Relaxed structures: Im-3m Li(110) on Fd-3m ZrMo2(110)

9 cells of Li(110) on 2 of ZrMo2(110), with [1-11] along [1-1-2]; the film is strained by +3.0% and +3.0% in the plane and −2.4% along its normal. The learned potential PET-MAD placed the film on the substrate, for up to three pairs of terminations. DFT then relaxed up to 6 Å on each side of the interface, with the rest of the substrate held and the rest of the film rigid, and the same atoms of each slab alone.

The interface (Li45Mo40Zr20), relaxed in r2SCAN+rVV10:
105
Lattice="5.3648 7.587 0 -5.3648 7.587 0 0 0 38.4" pbc="T T F"
Mo -2.677 10.22 7.489
Mo 2.688 10.22 7.489
Zr 0.003 3.604 8.547
Zr -2.676 5.555 8.546
Zr 2.689 5.555 8.546
Mo -4.06 8.378 8.514
Mo -1.289 8.38 8.511
Mo 1.305 8.378 8.514
Mo 4.075 8.38 8.511
Zr 0.004 11.191 8.547
Mo 0.009 6.591 9.67
Mo 0.009 14.178 9.67
Mo -2.678 10.372 9.875
Mo 2.687 10.372 9.875
Mo -1.322 4.749 11.13
Mo 1.329 4.748 11.13
Zr -2.68 7.565 11.109
Zr 2.685 7.565 11.109
Mo -1.322 12.336 11.13
Mo 1.329 12.335 11.13
Zr 0.001 1.856 11.154
Zr 0.001 9.443 11.154
Mo 0 6.625 12.477
Mo -2.681 10.448 12.48
Mo 2.683 10.448 12.48
Mo 0 14.211 12.477
Zr 0 3.793 13.798
Zr -2.682 5.69 13.798
Zr 2.682 5.69 13.798
Mo -4.024 8.535 13.798
Mo -1.341 8.535 13.798
Mo 1.341 8.535 13.798
Mo 4.024 8.535 13.798
Zr 0 11.38 13.798
Mo -0.002 6.637 15.135
Mo -2.682 10.413 15.12
Mo 2.68 10.427 15.122
Mo -0.002 14.223 15.133
Zr -0.001 1.881 16.466
Mo -1.327 4.762 16.474
Mo 1.332 4.765 16.459
Zr -2.683 7.574 16.503
Zr 2.677 7.588 16.482
Zr -0.006 9.471 16.473
Mo 1.321 12.348 16.477
Mo -1.34 12.352 16.463
Mo 2.676 10.46 17.748
Mo -2.687 10.441 17.756
Mo -0.004 6.689 17.914
Mo -0.011 14.274 17.904
Zr 2.671 5.652 19.016
Zr 0.023 3.694 19.056
Zr -2.686 5.591 19.095
Mo 4.043 8.508 19.15
Zr -0.049 11.292 19.078
Mo -4.057 8.432 19.15
Mo -1.314 8.435 19.157
Mo 1.303 8.515 19.16
Mo -2.72 10.271 20.263
Mo 2.662 10.332 20.292
Li 0.199 6.514 20.824
Li -0.127 14.143 20.779
Li 0.118 1.789 21.549
Li -2.654 7.454 21.622
Li -0.168 9.442 21.566
Li 2.69 7.89 21.685
Li -1.167 4.431 21.884
Li 3.123 4.788 21.916
Li 1.17 12.08 21.902
Li -2.669 9.629 23.626
Li 1.441 9.721 23.843
Li 0.969 4.478 23.875
Li -4.679 7.08 23.862
Li -0.521 7.211 23.882
Li -1.013 2.139 24.022
Li -0.672 11.872 24.142
Li -2.565 4.92 24.206
Li 2.864 6.824 24.212
Li 1.03 2.019 26.383
Li -0.759 4.548 26.383
Li 2.818 4.548 26.383
Li -2.547 7.077 26.383
Li 1.03 7.077 26.383
Li 4.606 7.077 26.383
Li -0.759 9.606 26.383
Li 2.818 9.606 26.383
Li 1.03 12.135 26.383
Li -0.76 2.002 28.76
Li -2.548 4.531 28.76
Li 1.029 4.531 28.76
Li -4.336 7.06 28.76
Li -0.76 7.06 28.76
Li 2.817 7.06 28.76
Li -2.548 9.589 28.76
Li 1.029 9.589 28.76
Li -0.76 12.118 28.76
Li 1.026 2.018 31.089
Li -0.762 4.547 31.089
Li 2.814 4.547 31.089
Li -2.551 7.076 31.089
Li 1.026 7.076 31.089
Li 4.602 7.076 31.089
Li -0.762 9.605 31.089
Li 2.814 9.605 31.089
Li 1.026 12.134 31.089

The strained slab of Im-3m Li(110) alone (Li45), relaxed in r2SCAN+rVV10:
45
Lattice="5.3648 7.587 0 -5.3648 7.587 0 0 0 23.04" pbc="T T F"
Li 1.014 1.995 6.817
Li -0.774 4.524 6.817
Li 2.802 4.524 6.817
Li -2.563 7.053 6.817
Li 1.014 7.053 6.817
Li 4.59 7.053 6.817
Li -0.774 9.582 6.817
Li 2.802 9.582 6.817
Li 1.014 12.111 6.817
Li -0.771 1.982 9.145
Li -2.56 4.511 9.145
Li 1.017 4.511 9.145
Li -4.348 7.04 9.145
Li -0.771 7.04 9.145
Li 2.805 7.04 9.145
Li -2.56 9.569 9.145
Li 1.017 9.569 9.145
Li -0.772 12.098 9.145
Li 1.018 1.995 11.517
Li -0.771 4.524 11.517
Li 2.806 4.524 11.517
Li -2.559 7.053 11.517
Li 1.018 7.053 11.517
Li 4.594 7.053 11.517
Li -0.77 9.582 11.517
Li 2.806 9.582 11.517
Li 1.018 12.111 11.517
Li -0.771 1.978 13.894
Li -2.56 4.507 13.894
Li 1.017 4.507 13.894
Li -4.348 7.036 13.894
Li -0.771 7.036 13.894
Li 2.805 7.036 13.894
Li -2.56 9.565 13.894
Li 1.017 9.565 13.894
Li -0.771 12.094 13.894
Li 1.014 1.994 16.223
Li -0.774 4.523 16.223
Li 2.802 4.523 16.223
Li -2.562 7.052 16.223
Li 1.014 7.052 16.223
Li 4.591 7.052 16.223
Li -0.774 9.581 16.223
Li 2.802 9.581 16.223
Li 1.014 12.11 16.223

The interface (Li45Mo40Zr20), relaxed in r2SCAN+rVV10:
105
Lattice="5.3648 7.587 0 -5.3648 7.587 0 0 0 38.4" pbc="T T F"
Mo 0.011 6.656 7.648
Mo 0.011 14.243 7.648
Mo -2.67 10.408 7.655
Mo 2.695 10.408 7.655
Mo -4.016 8.531 8.733
Mo -1.334 8.532 8.735
Mo 1.349 8.531 8.733
Mo 4.03 8.532 8.735
Zr 0.006 3.804 8.822
Zr -2.676 5.68 8.819
Zr 2.689 5.68 8.819
Zr 0.006 11.391 8.822
Mo 0.005 6.621 10.094
Mo -2.677 10.449 10.092
Mo 2.687 10.449 10.092
Mo 0.005 14.208 10.094
Zr 0.002 1.896 11.408
Mo -1.338 4.742 11.431
Mo 1.344 4.742 11.432
Zr -2.681 7.591 11.405
Zr 2.684 7.591 11.405
Zr 0.002 9.483 11.408
Mo -1.338 12.329 11.431
Mo 1.344 12.329 11.432
Mo 0 6.639 12.747
Mo -2.682 10.432 12.747
Mo 2.682 10.432 12.747
Mo 0 14.226 12.747
Zr 0 3.793 14.089
Zr -2.682 5.69 14.089
Zr 2.682 5.69 14.089
Mo -4.024 8.535 14.089
Mo -1.341 8.535 14.089
Mo 1.341 8.535 14.089
Mo 4.024 8.535 14.089
Zr 0 11.38 14.089
Mo 0.004 6.636 15.405
Mo -2.68 10.435 15.41
Mo 2.677 10.439 15.405
Mo -0.001 14.22 15.404
Zr -2.678 7.585 16.749
Zr -0.009 1.902 16.751
Mo -1.337 4.746 16.787
Mo 1.338 4.735 16.792
Zr 2.685 7.582 16.759
Zr 0.002 9.489 16.76
Mo -1.348 12.323 16.795
Mo 1.341 12.336 16.789
Mo 0.01 6.646 18.142
Mo 2.681 10.436 18.137
Mo 0.001 14.241 18.14
Mo -2.695 10.393 18.151
Zr -2.67 5.726 19.347
Mo -4.035 8.533 19.323
Zr -0.015 3.76 19.357
Zr 2.692 5.7 19.356
Mo -1.291 8.533 19.362
Mo 1.357 8.537 19.38
Mo 3.972 8.527 19.372
Zr -0.015 11.364 19.36
Li 0.049 6.457 21.039
Li -2.85 10.454 21.031
Li 0.146 14.151 21.034
Li 2.674 10.62 21.053
Li -0.108 1.626 21.845
Li -2.485 7.739 21.809
Li 2.561 7.662 21.841
Li 0.05 9.499 21.859
Li -1.468 12.386 22.181
Li -1.556 4.907 23.281
Li 1.576 5.061 23.58
Li 0.811 12.175 23.641
Li 0.053 7.546 23.995
Li 2.332 9.668 23.977
Li -1.798 10.085 24.019
Li 4.099 7.104 24.066
Li 0.255 2.532 24.24
Li -3.531 7.417 24.166
Li -1.567 2.433 26.324
Li -3.355 4.962 26.324
Li 0.222 4.962 26.324
Li -5.143 7.491 26.324
Li -1.567 7.491 26.324
Li 2.01 7.491 26.324
Li -3.355 10.02 26.324
Li 0.222 10.02 26.324
Li -1.567 12.549 26.324
Li 0.221 2.416 28.701
Li -1.567 4.945 28.701
Li 2.009 4.945 28.701
Li -3.356 7.474 28.701
Li 0.221 7.474 28.701
Li 3.797 7.474 28.701
Li -1.567 10.003 28.701
Li 2.009 10.003 28.701
Li 0.221 12.532 28.701
Li -1.57 2.432 31.029
Li -3.359 4.961 31.029
Li 0.218 4.961 31.029
Li -5.147 7.49 31.029
Li -1.57 7.49 31.029
Li 2.006 7.49 31.029
Li -3.359 10.019 31.029
Li 0.218 10.019 31.029
Li -1.57 12.548 31.029

The interface (Li45Mo40Zr20), relaxed in r2SCAN+rVV10:
105
Lattice="5.3648 7.587 0 -5.3648 7.587 0 0 0 35.84" pbc="T T F"
Zr 0.007 1.972 6.675
Mo 1.361 4.738 6.697
Mo -1.319 4.755 6.713
Zr -2.677 7.522 6.676
Zr 2.688 7.522 6.676
Zr 0.007 9.559 6.675
Mo -1.319 12.342 6.713
Mo 1.361 12.325 6.697
Mo 0.008 6.629 7.788
Mo -2.676 10.454 7.781
Mo 2.689 10.454 7.781
Mo 0.008 14.216 7.788
Zr 0.003 3.812 9.222
Zr -2.681 5.678 9.222
Zr 2.684 5.678 9.222
Mo -4.023 8.534 9.161
Mo -1.34 8.541 9.161
Mo 1.342 8.534 9.161
Mo 4.025 8.541 9.161
Zr 0.003 11.399 9.222
Mo 0.001 6.649 10.537
Mo -2.683 10.421 10.534
Mo 2.682 10.421 10.534
Mo 0.001 14.236 10.537
Zr 0 1.897 11.861
Mo -1.341 4.742 11.861
Mo 1.341 4.742 11.861
Zr -2.682 7.587 11.861
Zr 2.682 7.587 11.861
Zr 0 9.484 11.861
Mo -1.341 12.329 11.861
Mo 1.341 12.329 11.861
Mo 0 6.639 13.202
Mo -2.682 10.432 13.202
Mo 2.682 10.432 13.202
Mo 0 14.226 13.202
Zr 0.003 3.795 14.537
Zr -2.68 5.692 14.533
Zr 2.683 5.684 14.536
Mo -4.024 8.537 14.521
Mo -1.339 8.544 14.514
Mo 1.343 8.535 14.514
Mo 4.023 8.533 14.516
Zr 0.004 11.388 14.534
Mo 0.005 6.649 15.862
Mo -2.678 10.432 15.868
Mo 2.689 10.428 15.864
Mo 0.003 14.231 15.869
Zr 0.001 1.881 17.146
Zr -2.675 7.623 17.15
Zr 2.686 7.585 17.138
Zr 0.011 9.498 17.145
Mo -1.318 4.756 17.223
Mo -1.316 12.324 17.237
Mo 1.376 12.349 17.238
Mo 1.355 4.734 17.258
Mo 0.041 6.664 18.335
Mo -2.637 10.505 18.415
Mo 2.732 10.5 18.378
Mo 0.074 14.163 18.401
Li -0.071 3.771 19.648
Li 2.817 5.602 19.643
Li -2.607 5.734 19.643
Li 0.106 11.428 19.63
Li 3.916 8.363 19.901
Li 1.347 8.668 19.902
Li -1.363 8.524 20.048
Li -4.131 8.666 19.981
Li 0.487 6.205 21
Li 2.485 11.109 21.66
Li 0.451 13.869 21.82
Li -1.566 11.347 21.944
Li -0.926 1.539 22.444
Li 0.844 3.807 22.378
Li 2.697 6.816 22.419
Li -1.603 6.22 22.454
Li -3.001 8.782 22.518
Li 0.415 8.942 22.482
Li 0.598 1.435 24.724
Li -1.19 3.964 24.724
Li 2.386 3.964 24.724
Li -2.979 6.493 24.724
Li 0.598 6.493 24.724
Li 4.175 6.493 24.724
Li -1.19 9.022 24.724
Li 2.386 9.022 24.724
Li 0.598 11.551 24.724
Li 0.597 3.947 27.101
Li -1.191 6.476 27.101
Li 2.385 6.476 27.101
Li -2.979 9.005 27.101
Li 0.597 9.005 27.101
Li 4.174 9.005 27.101
Li -1.191 11.534 27.101
Li 2.385 11.534 27.101
Li 0.597 14.063 27.101
Li 0.594 1.434 29.43
Li -1.194 3.963 29.43
Li 2.382 3.963 29.43
Li -2.982 6.492 29.43
Li 0.594 6.492 29.43
Li 4.171 6.492 29.43
Li -1.194 9.021 29.43
Li 2.382 9.021 29.43
Li 0.594 11.55 29.43
